Relaxed structures from a DFT study of these cases:
- Mo(C6H6)2 adsorbed on a full inhibitor layer of acetylacetone (enol) (bound by Hacac → C5H7O2* + ½ H2; 2.7 per nm²) on bare W(110)
- the reaction [C5H7O2]* + Mo(C6H6)2 → [C5H7O2]Mo(C6H6)* + C6H6 at a full inhibitor layer of acetylacetone (enol) (bound by Hacac → C5H7O2* + ½ H2; 2.7 per nm²) on bare W(110)
- the reaction Mo(C6H6)2 → C12H11Mo* + H* (by C-H scission) at a full inhibitor layer of acetylacetone (enol) (bound by Hacac → C5H7O2* + ½ H2; 2.7 per nm²) on bare W(110)
- the reaction Mo(C6H6)2 → Mo(C6H6)* + C6H6* at a full inhibitor layer of acetylacetone (enol) (bound by Hacac → C5H7O2* + ½ H2; 2.7 per nm²) on bare W(110)
- Mo(C6H6)2 adsorbed on a full inhibitor layer of acetylacetone (enol) (bound by Hacac → C5H7O2* + ½ H2; 2.7 per nm²), less one molecule per cell, on bare W(110)
- the reaction Mo(C6H6)2 → C12H11Mo* + H* (by C-H scission) at a full inhibitor layer of acetylacetone (enol) (bound by Hacac → C5H7O2* + ½ H2; 2.7 per nm²), less one molecule per cell, on bare W(110)

They can include metastable forms and reference structures, such as a clean host or a free molecule. Learned potentials proposed many of the starting structures, and made any amorphous part.

A slab (C32H40MoO8W84), relaxed in r2SCAN+rVV10 with the first 42 atoms held:
165
Lattice="12.9382 0 0 -5.9863 11.47 0 0 0 30" pbc="T T F"
W 3.862 0.273 6
W 11.586 0.819 6
W 6.373 1.365 6
W 1.159 1.912 6
W 8.883 2.458 6
W 3.669 3.004 6
W -1.545 3.55 6
W 6.179 4.096 6
W 0.965 4.643 6
W 8.69 5.189 6
W 3.476 5.735 6
W -1.738 6.281 6
W 5.986 6.827 6
W 0.772 7.374 6
W 8.497 7.92 6
W 3.283 8.466 6
W -1.931 9.012 6
W 5.793 9.558 6
W 0.579 10.104 6
W -4.635 10.651 6
W 3.09 11.197 6
W 0 0 8.235
W 7.724 0.546 8.235
W 2.51 1.092 8.235
W 10.235 1.639 8.235
W 5.021 2.185 8.235
W -0.193 2.731 8.235
W 7.531 3.277 8.235
W 2.317 3.823 8.235
W 10.042 4.37 8.235
W 4.828 4.916 8.235
W -0.386 5.462 8.235
W 7.338 6.008 8.235
W 2.124 6.554 8.235
W -3.09 7.101 8.235
W 4.635 7.647 8.235
W -0.579 8.193 8.235
W 7.145 8.739 8.235
W 1.931 9.285 8.235
W -3.283 9.832 8.235
W 4.441 10.378 8.235
W -0.772 10.924 8.235
W 11.599 0.828 10.448
W 8.668 5.191 10.444
W 0.753 7.372 10.432
W 5.782 9.562 10.438
W 3.102 11.188 10.448
W 3.841 0.276 10.467
W 6.366 1.346 10.516
W 1.154 1.894 10.502
W 8.86 2.458 10.462
W 3.654 3.006 10.472
W -1.541 3.532 10.496
W 6.162 4.061 10.492
W 0.946 4.643 10.465
W 3.476 5.713 10.511
W -1.753 6.259 10.465
W 5.98 6.82 10.466
W 8.517 7.925 10.491
W 3.267 8.442 10.458
W -1.921 8.997 10.452
W 0.598 10.114 10.482
W -4.637 10.632 10.519
W 4.44 10.298 12.527
W 2.522 1.031 12.626
W 7.558 3.256 12.631
W -0.385 5.467 12.627
W 7.357 5.965 12.587
W 2.065 6.568 12.648
W -0.57 8.145 12.566
W -0.808 10.883 12.649
W 7.865 0.515 12.703
W 10.207 1.602 12.651
W -0.137 2.776 12.726
W 2.267 3.783 12.718
W 9.98 4.365 12.672
W 4.916 4.949 12.717
W -3.098 7.096 12.682
W 4.672 7.618 12.675
W 7.053 8.697 12.655
W 1.896 9.279 12.668
W -3.164 9.788 12.735
W 4.979 2.1 12.818
W 6.904 11.388 12.814
O 11.974 1.486 14.131
O 7.495 1.901 14.244
O 4.131 3.723 14.161
O -0.62 4.193 14.292
O 4.542 6.384 14.34
O -3.539 8.423 14.339
O 1.532 10.648 14.315
O -3.606 11.176 14.291
C 2.366 5.308 14.623
C 3.16 6.552 14.632
C 8.009 8.437 14.648
C 0.15 10.685 14.647
C 10.679 1.633 14.726
C 6.145 1.874 14.704
C 10.224 3.009 14.738
C -1.992 4.274 14.684
C -4.958 11.096 14.745
C 5.527 0.536 14.759
C 2.849 3.925 14.769
C 7.411 9.749 14.813
H 9.264 3.091 15.241
H 1.428 5.412 15.165
H 7.897 6.364 15.213
H 4.61 0.509 15.345
H 0.088 8.648 15.31
H 6.491 9.711 15.39
H 4.618 11.12 15.512
H -1.785 6.215 15.568
C 7.589 7.348 15.598
H 3.412 8.457 15.597
H 0.852 1.545 15.694
H 6.265 3.766 15.726
H 6.502 7.332 15.701
C -0.234 9.639 15.653
C 10.31 0.666 15.801
C -2.155 5.222 15.839
C 2.985 7.472 15.81
H -1.314 9.614 15.778
H 9.224 0.666 15.911
C 0.812 0.491 15.953
H 2.944 2.194 16.026
C 6.069 2.714 15.952
H 1.928 7.604 16.042
C 2.679 3.251 16.086
H 9.73 5.308 16.11
H 12.778 0.287 16.394
H 5.098 2.638 16.43
H 1.636 3.33 16.395
H 8.045 7.484 16.588
H 0.233 9.836 16.628
H 1.574 0.277 16.709
H 6.828 2.356 16.659
H -1.597 4.863 16.716
H 3.486 7.053 16.692
H -3.351 9.755 16.68
H 10.762 0.913 16.77
H 3.295 3.736 16.853
H -2.849 7.42 17.375
C -2.945 9.565 17.668
H 6.361 8.235 18.042
C -2.664 8.235 18.063
H 3.092 0.185 18.264
H 6.4 10.68 18.533
C -2.684 10.633 18.56
C 6.716 8.587 19.002
C 6.737 9.973 19.282
C -2.156 7.969 19.356
Mo -4.09 9.166 19.596
H 7.182 6.6 19.745
H -1.967 6.947 19.663
C -2.168 10.369 19.852
C 7.179 7.66 19.969
C -1.912 9.036 20.255
C 7.213 10.438 20.533
H -1.991 11.187 20.541
H 0.293 0.031 20.74
C 7.649 8.123 21.223
H -1.538 8.833 21.251
C 7.665 9.511 21.506
H 8.009 7.417 21.961
H -4.898 9.866 22.458

A slab (C32H40MoO8W84), relaxed in r2SCAN+rVV10 with the first 42 atoms held:
165
Lattice="12.9382 0 0 -5.9863 11.47 0 0 0 30" pbc="T T F"
W 3.862 0.273 6
W 11.586 0.819 6
W 6.373 1.365 6
W 1.159 1.912 6
W 8.883 2.458 6
W 3.669 3.004 6
W -1.545 3.55 6
W 6.179 4.096 6
W 0.965 4.643 6
W 8.69 5.189 6
W 3.476 5.735 6
W -1.738 6.281 6
W 5.986 6.827 6
W 0.772 7.374 6
W 8.497 7.92 6
W 3.283 8.466 6
W -1.931 9.012 6
W 5.793 9.558 6
W 0.579 10.104 6
W -4.635 10.651 6
W 3.09 11.197 6
W 0 0 8.235
W 7.724 0.546 8.235
W 2.51 1.092 8.235
W 10.235 1.639 8.235
W 5.021 2.185 8.235
W -0.193 2.731 8.235
W 7.531 3.277 8.235
W 2.317 3.823 8.235
W 10.042 4.37 8.235
W 4.828 4.916 8.235
W -0.386 5.462 8.235
W 7.338 6.008 8.235
W 2.124 6.554 8.235
W -3.09 7.101 8.235
W 4.635 7.647 8.235
W -0.579 8.193 8.235
W 7.145 8.739 8.235
W 1.931 9.285 8.235
W -3.283 9.832 8.235
W 4.441 10.378 8.235
W -0.772 10.924 8.235
W 8.668 5.189 10.445
W 0.753 7.373 10.432
W -1.921 8.997 10.45
W 5.782 9.564 10.438
W 3.102 11.188 10.45
W 3.839 0.276 10.466
W 11.6 0.827 10.452
W 6.366 1.347 10.516
W 1.153 1.892 10.503
W 8.861 2.457 10.464
W 3.654 3.007 10.47
W -1.541 3.531 10.496
W 6.162 4.064 10.493
W 0.946 4.642 10.465
W 3.476 5.715 10.51
W -1.751 6.258 10.461
W 5.98 6.82 10.466
W 8.517 7.922 10.489
W 3.267 8.443 10.459
W 0.597 10.116 10.484
W -4.637 10.631 10.519
W 4.441 10.302 12.529
W 2.515 1.03 12.622
W 7.559 3.255 12.635
W -0.385 5.465 12.626
W 7.355 5.962 12.594
W 2.063 6.57 12.647
W -0.572 8.145 12.563
W 7.053 8.694 12.646
W 7.866 0.514 12.703
W 10.21 1.601 12.656
W -0.133 2.774 12.731
W 2.267 3.784 12.713
W 9.985 4.362 12.672
W 4.911 4.955 12.717
W -3.091 7.09 12.674
W 4.67 7.621 12.673
W 1.892 9.28 12.674
W -3.165 9.783 12.736
W -0.813 10.888 12.651
W 4.979 2.106 12.806
W 6.907 11.381 12.831
O 11.993 1.49 14.148
O 4.125 3.726 14.16
O 7.518 1.905 14.251
O -0.614 4.198 14.293
O 4.526 6.392 14.339
O -3.547 8.401 14.327
O 1.507 10.654 14.32
O -3.634 11.156 14.279
C 2.357 5.307 14.626
C 3.144 6.553 14.631
C 8.004 8.396 14.642
C 0.124 10.712 14.646
C 5.518 0.58 14.735
C 10.693 1.638 14.732
C 6.164 1.907 14.688
C 10.234 3.013 14.743
C -1.987 4.281 14.686
C 2.843 3.926 14.765
C 7.406 9.7 14.828
C -4.974 11.052 14.768
H 7.833 6.292 15.1
H 9.275 3.093 15.246
H 1.416 5.406 15.164
H 4.596 0.57 15.313
H -0.043 8.687 15.349
H 6.481 9.655 15.395
C 7.583 7.269 15.548
H 4.631 11.128 15.522
H -1.788 6.227 15.571
H 3.386 8.462 15.59
H 6.351 3.796 15.694
H 6.504 7.291 15.708
C -0.271 9.706 15.689
C 10.326 0.674 15.811
H 0.844 1.475 15.777
C -2.152 5.231 15.841
C 2.957 7.479 15.804
H 9.241 0.679 15.927
C 6.084 2.76 15.925
H -1.341 9.769 15.885
C 0.836 0.413 16.007
H 2.914 2.175 15.991
H 1.896 7.612 16.018
C 2.655 3.231 16.069
H 9.735 5.316 16.118
H 5.093 2.754 16.365
H 1.608 3.309 16.363
H 12.828 0.18 16.492
H 8.098 7.316 16.515
H 0.274 9.884 16.626
H 1.645 0.187 16.713
H 6.792 2.372 16.669
H -1.591 4.873 16.716
H 3.447 7.064 16.694
H -3.32 9.251 16.687
H 10.787 0.924 16.775
H 3.262 3.696 16.856
H 4.245 0.87 17.426
H -1.36 8.101 17.728
C -3.331 9.007 17.744
H 7.635 9.845 18.087
C -2.224 8.348 18.332
C 4.183 0.669 18.488
C -4.459 9.338 18.537
H 0.152 11.204 18.582
H 2.195 1.516 18.706
C 5.258 0.02 19.144
C 3.021 1.032 19.214
Mo -2.617 10.27 19.497
C -2.238 8.033 19.714
C -4.475 9.021 19.918
H -1.382 7.546 20.166
C -3.362 8.37 20.507
H 7.608 9.29 20.526
C -0.815 11.203 20.529
C 2.934 0.742 20.599
H 0 10.692 21.028
H 2.04 1.003 21.152
C 4.01 0.094 21.256
H -3.367 8.14 21.566
H -2.05 11.328 22.311

A slab (C20H28O8W84), relaxed in r2SCAN+rVV10 with the first 42 atoms held:
140
Lattice="12.9382 0 0 -5.9863 11.47 0 0 0 25" pbc="T T F"
W 3.862 0.273 6
W 11.586 0.819 6
W 6.373 1.365 6
W 1.159 1.912 6
W 8.883 2.458 6
W 3.669 3.004 6
W -1.545 3.55 6
W 6.179 4.096 6
W 0.965 4.643 6
W 8.69 5.189 6
W 3.476 5.735 6
W -1.738 6.281 6
W 5.986 6.827 6
W 0.772 7.374 6
W 8.497 7.92 6
W 3.283 8.466 6
W -1.931 9.012 6
W 5.793 9.558 6
W 0.579 10.104 6
W -4.635 10.651 6
W 3.09 11.197 6
W 0 0 8.235
W 7.724 0.546 8.235
W 2.51 1.092 8.235
W 10.235 1.639 8.235
W 5.021 2.185 8.235
W -0.193 2.731 8.235
W 7.531 3.277 8.235
W 2.317 3.823 8.235
W 10.042 4.37 8.235
W 4.828 4.916 8.235
W -0.386 5.462 8.235
W 7.338 6.008 8.235
W 2.124 6.554 8.235
W -3.09 7.101 8.235
W 4.635 7.647 8.235
W -0.579 8.193 8.235
W 7.145 8.739 8.235
W 1.931 9.285 8.235
W -3.283 9.832 8.235
W 4.441 10.378 8.235
W -0.772 10.924 8.235
W 8.668 5.189 10.445
W 0.753 7.374 10.432
W -1.921 8.997 10.449
W 5.782 9.562 10.439
W 3.84 0.277 10.465
W 11.599 0.826 10.452
W 6.367 1.347 10.516
W 1.152 1.893 10.501
W 8.861 2.457 10.465
W 3.655 3.007 10.469
W -1.541 3.53 10.497
W 6.162 4.063 10.492
W 0.945 4.642 10.464
W 3.476 5.715 10.51
W -1.753 6.257 10.463
W 5.98 6.819 10.466
W 8.516 7.923 10.491
W 3.267 8.443 10.459
W 0.598 10.116 10.484
W -4.637 10.631 10.519
W 3.102 11.187 10.451
W 4.44 10.301 12.531
W 2.516 1.035 12.619
W 7.558 3.256 12.634
W -0.386 5.467 12.625
W 7.356 5.963 12.59
W 2.063 6.569 12.645
W -0.572 8.145 12.562
W -0.813 10.887 12.65
W 7.863 0.513 12.706
W 10.209 1.6 12.656
W -0.133 2.773 12.73
W 2.268 3.785 12.713
W 9.981 4.362 12.676
W 4.914 4.953 12.716
W -3.094 7.091 12.677
W 4.671 7.62 12.676
W 7.052 8.69 12.656
W 1.892 9.279 12.675
W -3.162 9.788 12.731
W 4.978 2.105 12.809
W 6.905 11.382 12.832
O 11.994 1.488 14.146
O 7.507 1.902 14.249
O 4.124 3.725 14.156
O -0.619 4.193 14.285
O 4.531 6.388 14.339
O -3.54 8.419 14.315
O 1.492 10.648 14.317
O -3.624 11.167 14.268
C 2.358 5.308 14.621
C 3.149 6.553 14.63
C 5.508 0.573 14.743
C 10.694 1.63 14.73
C 6.154 1.898 14.694
C 10.232 3.004 14.741
C -1.991 4.273 14.687
C 8.017 8.416 14.65
C 0.109 10.705 14.652
C 2.842 3.927 14.765
C 7.41 9.723 14.807
C -4.962 11.071 14.76
H 9.273 3.082 15.246
H 1.419 5.41 15.161
H 7.914 6.348 15.245
H 4.591 0.567 15.329
H -0.019 8.683 15.364
H 6.494 9.677 15.388
H 4.636 11.119 15.518
H -1.787 6.211 15.588
C 7.64 7.34 15.632
H 3.395 8.459 15.592
H 6.298 3.792 15.706
C -0.286 9.694 15.693
C 10.331 0.665 15.808
H 0.858 1.484 15.79
H 6.564 7.342 15.806
C 2.963 7.476 15.804
H 9.247 0.668 15.928
C 6.075 2.746 15.935
C -2.146 5.212 15.85
H -1.365 9.718 15.857
C 0.849 0.42 16.006
H 2.933 2.19 16.014
H 1.903 7.611 16.019
C 2.662 3.244 16.076
H 9.743 5.291 16.136
H 5.095 2.695 16.398
H 1.616 3.317 16.373
H -0.095 0.179 16.49
H 8.166 7.484 16.585
H 0.229 9.894 16.642
H 1.658 0.188 16.708
H 6.814 2.378 16.657
H -1.578 4.846 16.715
H 3.453 7.06 16.693
H 10.794 0.913 16.771
H 3.266 3.728 16.853

A slab (C20H28O8W84), relaxed in r2SCAN+rVV10 with the first 42 atoms held:
140
Lattice="12.9382 0 0 -5.9863 11.47 0 0 0 25" pbc="T T F"
W 3.862 0.273 6
W 11.586 0.819 6
W 6.373 1.365 6
W 1.159 1.912 6
W 8.883 2.458 6
W 3.669 3.004 6
W -1.545 3.55 6
W 6.179 4.096 6
W 0.965 4.643 6
W 8.69 5.189 6
W 3.476 5.735 6
W -1.738 6.281 6
W 5.986 6.827 6
W 0.772 7.374 6
W 8.497 7.92 6
W 3.283 8.466 6
W -1.931 9.012 6
W 5.793 9.558 6
W 0.579 10.104 6
W -4.635 10.651 6
W 3.09 11.197 6
W 0 0 8.235
W 7.724 0.546 8.235
W 2.51 1.092 8.235
W 10.235 1.639 8.235
W 5.021 2.185 8.235
W -0.193 2.731 8.235
W 7.531 3.277 8.235
W 2.317 3.823 8.235
W 10.042 4.37 8.235
W 4.828 4.916 8.235
W -0.386 5.462 8.235
W 7.338 6.008 8.235
W 2.124 6.554 8.235
W -3.09 7.101 8.235
W 4.635 7.647 8.235
W -0.579 8.193 8.235
W 7.145 8.739 8.235
W 1.931 9.285 8.235
W -3.283 9.832 8.235
W 4.441 10.378 8.235
W -0.772 10.924 8.235
W 8.669 5.19 10.444
W 0.753 7.373 10.432
W -1.921 8.997 10.449
W 5.781 9.562 10.439
W 3.841 0.277 10.465
W 11.599 0.826 10.45
W 6.368 1.346 10.515
W 1.153 1.893 10.501
W 8.861 2.457 10.465
W 3.655 3.007 10.469
W -1.541 3.53 10.497
W 6.163 4.063 10.491
W 0.945 4.642 10.465
W 3.475 5.714 10.51
W -1.753 6.258 10.464
W 5.98 6.819 10.466
W 8.516 7.923 10.491
W 3.267 8.442 10.459
W 0.598 10.115 10.483
W -4.638 10.631 10.52
W 3.102 11.187 10.451
W 4.438 10.299 12.531
W 2.519 1.034 12.621
W 7.558 3.256 12.635
W -0.387 5.466 12.627
W 7.356 5.964 12.59
W 2.063 6.569 12.644
W -0.572 8.146 12.563
W -0.811 10.888 12.649
W 7.863 0.513 12.705
W 10.21 1.597 12.656
W -0.134 2.774 12.728
W 2.267 3.784 12.714
W 9.982 4.363 12.673
W 4.914 4.952 12.716
W -3.095 7.092 12.679
W 4.671 7.62 12.675
W 7.051 8.692 12.656
W 1.892 9.278 12.674
W -3.16 9.788 12.73
W 4.98 2.106 12.807
W 6.905 11.383 12.829
O 11.988 1.488 14.144
O 4.123 3.726 14.157
O 7.508 1.903 14.251
O -0.615 4.193 14.288
O 4.531 6.387 14.337
O -3.541 8.425 14.316
O 1.488 10.648 14.315
O -3.611 11.172 14.272
C 2.358 5.31 14.62
C 3.15 6.554 14.629
C 8.014 8.426 14.647
C 5.507 0.576 14.741
C 10.689 1.635 14.731
C 6.155 1.9 14.694
C 10.231 3.01 14.738
C -1.987 4.277 14.685
C 0.106 10.706 14.653
C 2.842 3.928 14.766
C 7.409 9.739 14.793
C -4.953 11.084 14.753
H 9.273 3.091 15.244
H 1.419 5.413 15.162
H 4.59 0.57 15.326
H 7.912 6.367 15.265
H -0.025 8.685 15.368
H 6.494 9.698 15.376
H 4.633 11.127 15.527
H -1.78 6.216 15.582
C 7.637 7.362 15.641
H 3.4 8.462 15.588
H 6.299 3.794 15.708
C -0.287 9.698 15.697
C 10.329 0.674 15.813
H 0.863 1.496 15.784
C -2.144 5.219 15.846
H 6.56 7.365 15.812
C 2.967 7.48 15.801
H 9.245 0.677 15.936
C 6.076 2.747 15.936
H -1.364 9.726 15.866
C 0.853 0.432 15.999
H 2.936 2.197 16.022
H 1.908 7.616 16.018
C 2.665 3.251 16.08
H 9.744 5.303 16.128
H 5.097 2.696 16.4
H 1.62 3.325 16.381
H -0.093 0.192 16.48
H 8.16 7.517 16.594
H 0.234 9.899 16.643
H 1.659 0.199 16.705
H 6.816 2.378 16.657
H -1.58 4.853 16.714
H 3.458 7.064 16.691
H 10.794 0.926 16.774
H 3.272 3.738 16.853

A slab (C32H40MoO8W84), relaxed in r2SCAN+rVV10 with the first 42 atoms held:
165
Lattice="12.9382 0 0 -5.9863 11.47 0 0 0 30" pbc="T T F"
W 3.862 0.273 6
W 11.586 0.819 6
W 6.373 1.365 6
W 1.159 1.912 6
W 8.883 2.458 6
W 3.669 3.004 6
W -1.545 3.55 6
W 6.179 4.096 6
W 0.965 4.643 6
W 8.69 5.189 6
W 3.476 5.735 6
W -1.738 6.281 6
W 5.986 6.827 6
W 0.772 7.374 6
W 8.497 7.92 6
W 3.283 8.466 6
W -1.931 9.012 6
W 5.793 9.558 6
W 0.579 10.104 6
W -4.635 10.651 6
W 3.09 11.197 6
W 0 0 8.235
W 7.724 0.546 8.235
W 2.51 1.092 8.235
W 10.235 1.639 8.235
W 5.021 2.185 8.235
W -0.193 2.731 8.235
W 7.531 3.277 8.235
W 2.317 3.823 8.235
W 10.042 4.37 8.235
W 4.828 4.916 8.235
W -0.386 5.462 8.235
W 7.338 6.008 8.235
W 2.124 6.554 8.235
W -3.09 7.101 8.235
W 4.635 7.647 8.235
W -0.579 8.193 8.235
W 7.145 8.739 8.235
W 1.931 9.285 8.235
W -3.283 9.832 8.235
W 4.441 10.378 8.235
W -0.772 10.924 8.235
W 0.945 4.642 10.443
W 8.653 5.19 10.43
W -1.758 6.266 10.438
W 0.761 7.367 10.422
W -1.921 9.002 10.442
W 3.845 0.279 10.468
W 11.57 0.81 10.489
W 6.376 1.348 10.496
W 1.152 1.874 10.478
W 8.858 2.462 10.465
W 3.661 3.004 10.465
W -1.548 3.527 10.483
W 6.156 4.076 10.481
W 3.476 5.711 10.495
W 5.981 6.828 10.467
W 8.51 7.928 10.491
W 3.291 8.462 10.486
W 5.792 9.579 10.478
W 0.61 10.112 10.465
W -4.631 10.632 10.535
W 3.117 11.189 10.494
W -0.569 8.104 12.511
W 2.508 1.006 12.643
W 7.523 3.265 12.648
W 2.261 3.718 12.64
W 9.986 4.401 12.611
W -0.401 5.448 12.621
W 7.346 5.96 12.603
W 2.034 6.526 12.624
W 7.802 0.569 12.658
W 10.196 1.597 12.715
W -0.127 2.772 12.667
W 4.904 4.971 12.749
W -3.098 7.085 12.657
W 4.689 7.639 12.651
W 7.107 8.642 12.661
W 1.897 9.25 12.675
W -3.117 9.778 12.716
W -0.805 10.893 12.659
W 5.008 2.159 12.767
W 6.81 11.442 12.847
W 4.403 10.264 12.899
O 1.016 10.669 14.016
H 5.648 10.817 14.099
O 12.084 1.619 14.161
O 4.195 3.699 14.185
O 7.578 1.896 14.308
O -0.468 4.219 14.293
O 4.238 6.425 14.309
O -3.273 8.375 14.338
O -3.524 11.173 14.274
C 10.282 3.188 14.55
C -1.835 4.411 14.595
C 2.256 5.08 14.604
C 2.843 6.411 14.608
C 6.231 1.998 14.71
C 2.876 3.773 14.706
C 8.333 8.354 14.748
C -0.226 10.85 14.704
C -4.891 10.994 14.691
C 5.403 0.792 14.759
C 10.791 1.819 14.771
C 7.645 9.573 14.786
H 9.356 3.294 15.11
H 1.291 5.047 15.097
C 3.924 9.792 15.056
H 4.499 0.923 15.344
H 8.261 6.269 15.304
H 6.707 9.491 15.305
H 5.374 8.156 15.352
H -0.348 8.859 15.442
H 2.42 8.359 15.503
H 2.321 11.156 15.534
H 6.445 3.943 15.619
H -1.6 6.306 15.6
H 1.174 7.134 15.644
C 7.998 7.249 15.713
C 2.254 7.302 15.654
C -1.964 5.295 15.806
C -0.505 9.882 15.801
H 0.789 1.301 15.895
H 2.908 1.953 15.861
C 6.173 2.921 15.901
C 4.801 8.907 15.879
C 3.046 10.442 15.895
C 0.891 0.228 16.012
C 2.657 3.007 15.966
H 6.937 7.239 15.959
H 9.94 5.36 16.133
H -1.553 9.971 16.091
C 10.727 1.343 16.176
H 1.605 3.079 16.241
H 11.018 0.305 16.264
H 5.192 2.936 16.364
H 9.709 1.45 16.55
H 6.946 11.329 16.502
H 6.897 2.556 16.641
H -1.37 4.869 16.626
H 8.573 7.399 16.639
H 1.746 0.014 16.667
H 2.515 6.929 16.694
H 0.134 10.049 16.677
H 11.391 1.957 16.799
H 3.245 3.433 16.789
C 5.322 9.367 17.131
C 3.113 10.256 17.326
H 4.879 5.115 17.526
H 6.333 9.168 17.472
Mo 3.741 7.942 17.787
C 4.395 10.075 17.929
H 2.34 10.721 17.932
H 2.427 5.201 18.033
C 4.478 5.863 18.199
C 3.101 5.875 18.554
H 6.394 6.821 18.603
C 5.333 6.819 18.821
H 4.652 10.476 18.901
C 2.535 6.878 19.385
H 1.469 6.908 19.561
C 4.797 7.739 19.762
C 3.391 7.851 19.971
H 5.447 8.51 20.162
H 2.992 8.602 20.641

A slab (C32H40MoO8W84), relaxed in r2SCAN+rVV10 with the first 42 atoms held:
165
Lattice="12.9382 0 0 -5.9863 11.47 0 0 0 30" pbc="T T F"
W 3.862 0.273 6
W 11.586 0.819 6
W 6.373 1.365 6
W 1.159 1.912 6
W 8.883 2.458 6
W 3.669 3.004 6
W -1.545 3.55 6
W 6.179 4.096 6
W 0.965 4.643 6
W 8.69 5.189 6
W 3.476 5.735 6
W -1.738 6.281 6
W 5.986 6.827 6
W 0.772 7.374 6
W 8.497 7.92 6
W 3.283 8.466 6
W -1.931 9.012 6
W 5.793 9.558 6
W 0.579 10.104 6
W -4.635 10.651 6
W 3.09 11.197 6
W 0 0 8.235
W 7.724 0.546 8.235
W 2.51 1.092 8.235
W 10.235 1.639 8.235
W 5.021 2.185 8.235
W -0.193 2.731 8.235
W 7.531 3.277 8.235
W 2.317 3.823 8.235
W 10.042 4.37 8.235
W 4.828 4.916 8.235
W -0.386 5.462 8.235
W 7.338 6.008 8.235
W 2.124 6.554 8.235
W -3.09 7.101 8.235
W 4.635 7.647 8.235
W -0.579 8.193 8.235
W 7.145 8.739 8.235
W 1.931 9.285 8.235
W -3.283 9.832 8.235
W 4.441 10.378 8.235
W -0.772 10.924 8.235
W 8.658 5.191 10.425
W -1.762 6.266 10.444
W 0.753 7.367 10.419
W -1.919 9.004 10.442
W 3.849 0.281 10.464
W 11.572 0.8 10.502
W 6.376 1.349 10.493
W 1.149 1.883 10.48
W 8.862 2.456 10.467
W 3.659 3.006 10.465
W -1.548 3.523 10.491
W 6.155 4.073 10.481
W 0.942 4.64 10.451
W 3.473 5.713 10.494
W 5.982 6.836 10.471
W 8.51 7.931 10.496
W 3.29 8.468 10.472
W 5.79 9.573 10.47
W 0.608 10.11 10.461
W -4.639 10.632 10.528
W 3.116 11.192 10.488
W -0.576 8.099 12.522
W 2.529 1.015 12.629
W 7.525 3.255 12.646
W 9.983 4.401 12.601
W -0.419 5.443 12.646
W 7.359 5.93 12.586
W 2.047 6.527 12.604
W 1.902 9.259 12.648
W 7.797 0.567 12.656
W 10.212 1.577 12.74
W -0.119 2.769 12.669
W 2.268 3.723 12.67
W 4.89 4.954 12.73
W -3.11 7.102 12.666
W 4.652 7.634 12.657
W 7.104 8.703 12.715
W -3.121 9.779 12.702
W -0.787 10.893 12.656
W 5.005 2.148 12.773
W 6.894 11.401 12.82
W 4.38 10.275 12.876
H 6.354 7.288 13.627
O 1.054 10.647 14.041
O 12.047 1.573 14.119
O 4.16 3.711 14.17
O 7.559 1.901 14.302
O -0.426 4.211 14.326
O -3.346 8.466 14.342
O -3.426 11.217 14.278
O 4.343 6.43 14.364
C 10.297 3.22 14.518
C -1.793 4.431 14.581
C 2.277 5.171 14.568
C 2.946 6.467 14.571
C 6.211 1.988 14.714
C 2.856 3.839 14.738
C 8.249 8.53 14.735
C -0.201 10.827 14.706
C -4.79 11.163 14.688
C 5.413 0.764 14.769
C 10.803 1.851 14.804
C 7.618 9.804 14.818
H 9.378 3.339 15.088
H 1.321 5.188 15.081
C 4.049 10.078 15.059
H 4.493 0.881 15.335
H 2.578 8.452 15.336
H 8.418 0.019 15.388
H 8.169 6.478 15.351
H 5.349 8.393 15.419
H -0.336 8.828 15.423
H 6.73 9.789 15.432
H 6.41 3.934 15.622
H -1.522 6.322 15.58
C 2.415 7.412 15.605
H 0.939 1.562 15.736
H 1.35 7.226 15.719
C -1.961 5.338 15.771
C 7.922 7.467 15.75
C -0.5 9.849 15.787
C 1.016 0.5 15.945
C 6.155 2.909 15.906
C 4.814 9.203 15.896
C 3.14 10.826 15.859
H 9.923 5.475 16.007
H 6.87 7.458 16.025
H 3.044 2.203 16.132
C 2.725 3.242 16.099
H -1.553 9.934 16.064
C 10.901 1.572 16.266
H 5.181 2.913 16.382
H 1.684 3.294 16.419
H 0.124 0.187 16.479
H 11.184 0.55 16.486
H 1.877 0.319 16.599
H 6.894 2.555 16.635
H -1.464 4.892 16.643
H 2.96 7.102 16.562
H 9.948 1.785 16.747
H 11.655 2.247 16.693
H 8.521 7.636 16.655
H 0.132 10.008 16.672
H 3.322 3.823 16.815
C 4.985 9.339 17.284
C 3.118 10.832 17.255
H 8.403 0.025 17.753
H 5.789 8.798 17.775
Mo 2.837 8.472 17.94
H 1.303 5.847 18.036
C 4.166 10.237 18.023
H -0.112 7.882 18.296
C 1.651 6.657 18.671
C 0.866 7.834 18.757
H 3.59 5.728 19.018
H 4.443 10.599 19.004
C 2.981 6.612 19.157
C 1.368 8.945 19.51
H 0.764 9.836 19.625
C 3.488 7.738 19.881
C 2.63 8.846 20.145
H 4.496 7.719 20.281
H 3.02 9.707 20.674
